Relaxed crystal structures

YAl3C (Cmcm), relaxed in r2SCAN:
{"group": "Cmcm", "cell": {"a": 3.657, "b": 12.56, "c": 7.487}, "sites": [["Y", "4c", 0, 0.5252, 0.25], ["Al", "8f", 0, 0.8488, 0.0468], ["C", "4a", 0, 0, 0], ["Al", "4c", 0, 0.2581, 0.25]]}

Y3PdC (Cmcm), relaxed in r2SCAN:
{"group": "Cmcm", "cell": {"a": 3.656, "b": 12.666, "c": 9.484}, "sites": [["Y", "4c", 0, 0.0651, 0.25], ["Y", "8f", 0, 0.373, 0.0576], ["C", "4a", 0, 0, 0], ["Pd", "4c", 0, 0.7451, 0.25]]}

TiAl3C (P4/mmm), relaxed in r2SCAN:
{"group": "P4/mmm", "cell": {"a": 2.972, "c": 7.949}, "sites": [["Ti", "1a", 0, 0, 0], ["Al", "1b", 0, 0, 0.5], ["Al", "2h", 0.5, 0.5, 0.2601], ["C", "1c", 0.5, 0.5, 0]]}

Mg3TiC (P4/mmm), relaxed in r2SCAN:
{"group": "P4/mmm", "cell": {"a": 3.042, "c": 9.098}, "sites": [["Mg", "1a", 0, 0, 0], ["Mg", "2h", 0.5, 0.5, 0.2532], ["Ti", "1b", 0, 0, 0.5], ["C", "1d", 0.5, 0.5, 0.5]]}

YRe2GeC (Cmcm), relaxed in r2SCAN:
{"group": "Cmcm", "cell": {"a": 3.98, "b": 10.841, "c": 7.43}, "sites": [["Y", "4c", 0, 0.5418, 0.25], ["Re", "8f", 0, 0.8269, 0.0592], ["C", "4a", 0, 0, 0], ["Ge", "4c", 0, 0.2656, 0.25]]}
